Relaxed structures: R-3m RbSmSe2(10-14) on Pn-3m SiC2N4(110)

3 cells of RbSmSe2(10-14) on 2 of SiC2N4(110), with [20-2-1] along [1-10]; the film is strained by +3.2% and +0.6% in the plane and −0.4% along its normal. The learned potential PET-MAD placed the film on the substrate, for up to three pairs of terminations. DFT then relaxed up to 6 Å on each side of the interface, with the rest of the substrate held and the rest of the film rigid, and the same atoms of each slab alone.

The interface (32 C, 64 N, 18 Rb, 36 Se, 16 Si and 18 Sm atoms), relaxed in r2SCAN+rVV10:
184
Lattice="0 9.3895 0 -13.2788 0 0 0 0 50.4" pbc="T T F"
N -11.445 4.974 7.02
N -4.805 4.974 7.02
C -11.819 5.056 8.136
C -5.18 5.056 8.136
N -12.145 5.14 9.361
N -5.506 5.14 9.361
N -8.616 1.501 10.243
N -1.976 1.501 10.243
C -8.211 2.673 10.358
C -1.571 2.673 10.358
N -7.727 3.739 10.429
N -1.087 3.739 10.429
N -7.821 6.465 10.381
N -1.181 6.465 10.381
Si -6.686 5.148 10.465
Si -0.047 5.148 10.465
C -8.546 7.362 10.596
C -1.906 7.362 10.596
N -9.402 8.237 10.84
N -2.762 8.237 10.84
Si -9.59 0.442 10.994
Si -2.95 0.442 10.994
N -10.851 1.003 11.895
N -4.212 1.003 11.895
N -12.755 5.235 12.055
N -6.115 5.235 12.055
C -11.583 0.453 12.719
C -4.943 0.453 12.719
C -11.822 4.982 12.781
C -5.182 4.982 12.781
N -12.313 0 13.527
N -5.674 0 13.527
N -10.925 4.695 13.527
N -4.286 4.695 13.527
Si -6.639 0 14.893
Si 0 0 14.893
N -7.605 1.366 14.893
N -0.966 1.366 14.893
C -8.299 2.347 14.893
C -1.66 2.347 14.893
N -8.993 3.329 14.893
N -2.354 3.329 14.893
Si -9.959 4.695 14.893
Si -3.32 4.695 14.893
N -8.993 6.061 14.893
N -2.354 6.061 14.893
C -8.299 7.042 14.893
C -1.66 7.042 14.893
N -7.605 8.024 14.893
N -0.966 8.024 14.893
N -12.313 0 16.259
N -5.674 0 16.259
N -10.925 4.695 16.259
N -4.286 4.695 16.259
C -11.619 0 17.24
C -4.98 0 17.24
C -11.619 4.695 17.24
C -4.98 4.695 17.24
N -10.925 0 18.222
N -4.286 0 18.222
N -12.313 4.695 18.222
N -5.674 4.695 18.222
Si -9.959 0 19.588
Si -3.32 0 19.588
N -8.993 1.366 19.588
N -2.354 1.366 19.588
C -8.299 2.347 19.588
C -1.66 2.347 19.588
N -7.605 3.329 19.588
N -0.966 3.329 19.588
Si -6.639 4.695 19.588
Si 0 4.695 19.588
N -7.605 6.061 19.588
N -0.966 6.061 19.588
C -8.299 7.042 19.588
C -1.66 7.042 19.588
N -8.993 8.024 19.588
N -2.354 8.024 19.588
N -11.026 9.373 20.902
N -12.372 4.689 20.996
N -5.679 4.749 20.996
N -4.29 9.37 20.965
C -12.036 0.425 21.377
C -5.29 8.868 21.417
C -11.472 4.77 21.778
N -13.071 0.841 21.874
C -5.084 5.199 21.944
N -6.29 8.367 21.884
N -8.936 2.659 22.486
N -10.594 4.903 22.602
C -8.688 1.49 22.717
N -8.502 0.306 22.87
N -4.506 5.658 22.909
Si -7.132 8.758 23.317
Si -9.487 3.946 23.443
Si -0.104 1.038 23.535
N -2.077 4.529 23.494
C -1.591 3.443 23.658
N -2.395 7.236 23.733
N -1.088 2.359 23.859
N -8.233 4.964 23.901
C -7.98 6.149 23.921
C -1.603 8.12 23.899
Si -3.195 5.729 23.982
N -7.691 7.316 24.024
N -0.806 9.014 24.151
N -11.832 1.31 24.255
N -6.156 0.196 24.399
C -11.124 2.253 24.5
C -6.06 1.432 24.612
N -10.351 3.177 24.777
N -5.943 2.587 24.874
Se -3.663 5.533 26.175
Rb -10.292 8.345 26.694
Se -12.56 5.574 26.912
Sm -6.069 3.5 27.043
Rb -5.938 8.351 26.992
Rb -1.41 8.42 27.093
Se -8.082 5.563 27.176
Sm -1.287 3.579 27.336
Se -8.223 1.627 27.402
Se -12.495 1.675 27.444
Se -3.573 1.748 27.377
Sm -10.291 3.781 27.357
Se -5.842 3.661 30.025
Se -1.437 3.719 30.113
Se -10.306 3.654 30.205
Sm -12.463 1.632 30.332
Sm -8.067 1.674 30.285
Sm -3.677 1.687 30.251
Rb -12.457 6.42 30.253
Rb -8.071 6.389 30.344
Rb -3.672 6.42 30.263
Se -10.279 9.079 30.473
Se -5.851 9.08 30.469
Se -1.438 9.08 30.487
Se -12.496 1.724 33.213
Se -8.07 1.724 33.213
Se -3.644 1.724 33.213
Rb -10.284 4.418 33.42
Rb -5.857 4.418 33.42
Rb -1.431 4.418 33.42
Sm -10.283 9.113 33.42
Sm -5.857 9.113 33.42
Sm -1.431 9.113 33.42
Se -12.496 7.112 33.626
Se -8.07 7.112 33.626
Se -3.644 7.112 33.626
Se -10.283 9.13 36.349
Se -5.857 9.13 36.349
Se -1.431 9.13 36.349
Rb -12.497 2.434 36.555
Rb -8.07 2.434 36.555
Rb -3.644 2.434 36.555
Sm -12.496 7.129 36.555
Sm -8.07 7.129 36.555
Sm -3.644 7.129 36.555
Se -10.283 5.128 36.762
Se -5.857 5.128 36.762
Se -1.431 5.128 36.762
Se -12.499 7.167 39.429
Se -8.073 7.167 39.429
Se -3.647 7.167 39.429
Sm -10.285 5.256 39.642
Sm -5.858 5.256 39.642
Sm -1.432 5.256 39.642
Rb -10.285 0.485 39.659
Rb -5.859 0.485 39.659
Rb -1.432 0.485 39.659
Se -12.499 3.277 39.734
Se -8.072 3.277 39.734
Se -3.646 3.277 39.734
Sm -12.498 3.177 42.468
Sm -8.071 3.177 42.468
Sm -3.645 3.177 42.468
Se -10.287 5.165 42.496
Se -5.861 5.165 42.496
Se -1.435 5.165 42.496
Se -10.284 1.413 42.919
Se -5.858 1.413 42.919
Se -1.431 1.413 42.919
Rb -12.494 7.941 42.89
Rb -8.068 7.941 42.89
Rb -3.641 7.941 42.89

The strained slab of R-3m RbSmSe2(10-14) alone (18 Rb, 36 Se and 18 Sm atoms), relaxed in r2SCAN+rVV10:
72
Lattice="0 9.3895 0 -13.2788 0 0 0 0 30.24" pbc="T T F"
Se -12.264 5.69 7.13
Se -7.838 5.691 7.13
Se -3.412 5.691 7.13
Rb -10.052 8.481 7.118
Rb -5.624 8.481 7.116
Rb -1.197 8.48 7.122
Se -12.264 1.834 7.495
Se -7.838 1.834 7.495
Se -3.412 1.834 7.495
Sm -10.051 3.863 7.544
Sm -5.625 3.862 7.544
Sm -1.199 3.862 7.544
Se -10.051 3.755 10.328
Se -5.625 3.755 10.328
Se -1.199 3.755 10.328
Sm -12.264 1.731 10.407
Sm -7.838 1.73 10.407
Sm -3.412 1.731 10.407
Rb -12.263 6.5 10.426
Rb -7.837 6.5 10.427
Rb -3.413 6.499 10.427
Se -10.051 9.17 10.604
Se -5.625 9.17 10.604
Se -1.198 9.17 10.604
Se -12.264 1.844 13.346
Se -7.837 1.844 13.346
Se -3.411 1.844 13.346
Rb -10.051 4.537 13.552
Rb -5.625 4.537 13.552
Rb -1.198 4.537 13.552
Sm -10.05 9.232 13.553
Sm -5.624 9.232 13.553
Sm -1.198 9.232 13.553
Se -12.264 7.231 13.759
Se -7.838 7.231 13.759
Se -3.411 7.231 13.759
Se -10.051 9.25 16.481
Se -5.624 9.25 16.481
Se -1.198 9.25 16.481
Rb -12.264 2.554 16.688
Rb -7.838 2.554 16.688
Rb -3.412 2.554 16.688
Sm -12.264 7.248 16.688
Sm -7.837 7.248 16.688
Sm -3.411 7.248 16.688
Se -10.051 5.248 16.894
Se -5.625 5.248 16.894
Se -1.198 5.248 16.894
Se -12.267 7.286 19.561
Se -7.841 7.286 19.561
Se -3.414 7.286 19.561
Rb -10.052 0.605 19.792
Rb -5.626 0.605 19.792
Rb -1.2 0.605 19.792
Sm -10.052 5.376 19.774
Sm -5.626 5.376 19.774
Sm -1.2 5.376 19.774
Se -12.266 3.396 19.867
Se -7.84 3.396 19.867
Se -3.413 3.396 19.867
Sm -12.265 3.296 22.6
Sm -7.839 3.296 22.6
Sm -3.413 3.296 22.6
Se -10.055 5.284 22.629
Se -5.629 5.284 22.629
Se -1.202 5.284 22.629
Rb -12.261 8.06 23.023
Rb -7.835 8.06 23.023
Rb -3.409 8.06 23.023
Se -10.051 1.532 23.051
Se -5.625 1.532 23.051
Se -1.199 1.532 23.051
